Relaxed structures: Fm-3m Al(100) on P42/nmc HgI2(001)

13 cells of Al(100) on 5 of HgI2(001), with [05-1] along [120]; the film is strained by −2.9% and −2.9% in the plane and +3.4% along its normal. The learned potential PET-MAD placed the film on the substrate, for up to three pairs of terminations. DFT then relaxed up to 6 Å on each side of the interface, with the rest of the substrate held and the rest of the film rigid, and the same atoms of each slab alone.

The interface (Al78Hg20I40), relaxed in r2SCAN+rVV10:
138
Lattice="4.4026 8.8052 0 -8.8052 4.4026 0 0 0 50.4" pbc="T T F"
I -6.59 4.402 7.257
I -2.188 4.402 7.257
I -6.59 8.805 7.257
I -2.187 8.805 7.257
I 2.215 8.805 7.257
Hg -8.79 4.395 9.028
Hg -4.388 4.395 9.028
Hg 0.015 4.395 9.028
Hg -4.388 8.798 9.028
Hg 0.015 8.798 9.028
I -4.391 2.2 10.793
I 0.012 2.2 10.793
I -4.391 6.602 10.793
I 0.012 6.602 10.793
I -4.391 11.005 10.793
I -6.604 4.403 13.44
I -2.201 4.403 13.44
I 2.201 4.403 13.44
I -2.201 8.805 13.44
I 2.201 8.805 13.44
Hg -2.201 2.201 15.21
Hg -6.604 6.604 15.21
Hg -2.201 6.604 15.21
Hg 2.201 6.604 15.21
Hg -2.201 11.007 15.21
I -4.403 2.201 16.98
I 0 2.201 16.98
I -4.403 6.604 16.98
I 0 6.604 16.98
I -4.403 11.007 16.98
I -6.604 4.403 19.726
I -2.201 4.403 19.726
I 2.201 4.403 19.726
I -2.201 8.805 19.726
I 2.201 8.805 19.726
Hg 0 0 21.496
Hg -4.403 4.403 21.496
Hg 0 4.403 21.496
Hg -4.403 8.805 21.496
Hg 0 8.805 21.496
I -4.403 2.201 23.266
I 0 2.201 23.266
I -4.403 6.604 23.266
I 0 6.604 23.266
I -4.403 11.007 23.266
I -6.629 4.393 25.908
I -2.232 4.399 25.914
I 2.173 4.391 25.897
I -2.231 8.793 25.914
I 2.166 8.803 25.9
Hg -2.146 2.187 27.663
Hg -6.565 6.597 27.675
Hg -2.135 6.592 27.683
Hg 2.266 6.59 27.655
Hg -2.158 10.997 27.66
I -4.377 2.2 29.488
I 0.019 2.231 29.508
I -4.368 6.601 29.521
I 0.05 6.612 29.518
I -4.364 11.008 29.495
Al -1.342 2.196 32.782
Al -5.056 3.231 32.786
Al 1.048 3.557 32.793
Al -2.679 4.568 32.793
Al -6.417 5.588 32.79
Al -0.313 5.916 32.766
Al -4.034 6.945 32.762
Al 2.066 7.279 32.789
Al -1.668 8.298 32.792
Al -5.392 9.313 32.801
Al 0.704 9.637 32.794
Al -3.008 10.668 32.784
Al -4.376 13.039 32.807
Al 0.533 1.694 34.848
Al -3.191 2.708 34.848
Al -4.545 5.082 34.848
Al -2.174 6.433 34.844
Al 0.197 7.784 34.846
Al -1.157 10.159 34.849
Al -4.881 11.173 34.848
Al -6.915 3.724 34.86
Al -0.819 4.062 34.852
Al 1.549 5.418 34.855
Al -5.897 7.448 34.851
Al -3.529 8.802 34.853
Al 2.567 9.142 34.862
Al -1.328 2.201 36.946
Al -5.051 3.218 36.947
Al 1.044 3.555 36.948
Al -2.683 4.571 36.948
Al -6.407 5.588 36.948
Al -0.314 5.924 36.944
Al -4.034 6.941 36.944
Al 2.059 7.278 36.948
Al -1.664 8.295 36.947
Al -5.39 9.31 36.95
Al 0.702 9.649 36.948
Al -3.02 10.665 36.946
Al -4.375 13.037 36.952
Al 0.535 1.692 38.986
Al -3.19 2.708 38.986
Al -6.915 3.724 38.986
Al -0.819 4.063 38.986
Al -4.544 5.079 38.986
Al 1.552 5.417 38.986
Al -2.174 6.433 38.986
Al -5.899 7.449 38.986
Al 0.197 7.788 38.986
Al -3.528 8.804 38.986
Al 2.567 9.143 38.986
Al -1.158 10.159 38.986
Al -4.883 11.175 38.986
Al -1.331 2.196 41.059
Al -5.057 3.212 41.059
Al 1.039 3.551 41.059
Al -2.686 4.567 41.059
Al -6.411 5.583 41.059
Al -0.315 5.922 41.059
Al -4.041 6.938 41.059
Al 2.055 7.276 41.059
Al -1.67 8.292 41.059
Al -5.395 9.308 41.059
Al 0.701 9.647 41.059
Al -3.025 10.663 41.059
Al -4.379 13.034 41.059
Al 0.532 1.687 43.142
Al -3.193 2.703 43.142
Al -6.919 3.719 43.142
Al -0.823 4.057 43.142
Al -4.548 5.073 43.142
Al 1.548 5.412 43.142
Al -2.177 6.428 43.142
Al -5.903 7.444 43.142
Al 0.193 7.783 43.142
Al -3.532 8.799 43.142
Al 2.564 9.137 43.142
Al -1.161 10.153 43.142
Al -4.887 11.169 43.142

The strained slab of Fm-3m Al(100) alone (Al78), relaxed in r2SCAN+rVV10:
78
Lattice="4.4026 8.8052 0 -8.8052 4.4026 0 0 0 24" pbc="T T F"
Al -1.327 2.198 6.822
Al -5.051 3.215 6.822
Al 1.044 3.553 6.822
Al -2.68 4.569 6.822
Al -6.406 5.585 6.821
Al -0.309 5.925 6.822
Al -4.036 6.939 6.821
Al 2.061 7.279 6.821
Al -1.666 8.295 6.821
Al -5.39 9.31 6.822
Al 0.705 9.649 6.821
Al -3.019 10.666 6.822
Al -4.374 13.036 6.821
Al 0.536 1.691 8.884
Al -3.189 2.707 8.884
Al -6.914 3.723 8.884
Al -0.818 4.061 8.884
Al -4.543 5.077 8.884
Al 1.553 5.416 8.884
Al -2.173 6.432 8.884
Al -5.898 7.448 8.884
Al 0.198 7.787 8.884
Al -3.527 8.803 8.884
Al 2.568 9.141 8.884
Al -1.157 10.157 8.884
Al -4.882 11.173 8.884
Al -1.325 2.199 10.979
Al -5.051 3.215 10.979
Al 1.045 3.554 10.979
Al -2.68 4.569 10.979
Al -6.405 5.586 10.979
Al -0.309 5.924 10.979
Al -4.035 6.94 10.979
Al 2.061 7.279 10.979
Al -1.664 8.295 10.979
Al -5.389 9.311 10.979
Al 0.707 9.649 10.979
Al -3.019 10.665 10.979
Al -4.373 13.036 10.979
Al 0.538 1.692 13.019
Al -3.187 2.708 13.019
Al -6.912 3.724 13.019
Al -0.817 4.062 13.019
Al -4.542 5.078 13.019
Al 1.554 5.417 13.019
Al -2.171 6.433 13.019
Al -5.896 7.449 13.019
Al 0.2 7.787 13.019
Al -3.526 8.803 13.019
Al 2.57 9.142 13.019
Al -1.155 10.158 13.019
Al -4.88 11.174 13.019
Al -1.329 2.196 15.092
Al -5.054 3.212 15.092
Al 1.042 3.551 15.092
Al -2.683 4.567 15.092
Al -6.409 5.583 15.092
Al -0.313 5.921 15.092
Al -4.038 6.937 15.092
Al 2.058 7.276 15.092
Al -1.667 8.292 15.092
Al -5.393 9.308 15.092
Al 0.703 9.647 15.092
Al -3.022 10.662 15.092
Al -4.377 13.033 15.092
Al 0.534 1.686 17.174
Al -3.191 2.702 17.174
Al -6.916 3.718 17.174
Al -0.82 4.057 17.174
Al -4.545 5.073 17.174
Al 1.55 5.412 17.174
Al -2.175 6.428 17.174
Al -5.9 7.443 17.174
Al 0.196 7.782 17.174
Al -3.529 8.798 17.174
Al 2.567 9.137 17.174
Al -1.159 10.153 17.174
Al -4.884 11.169 17.174
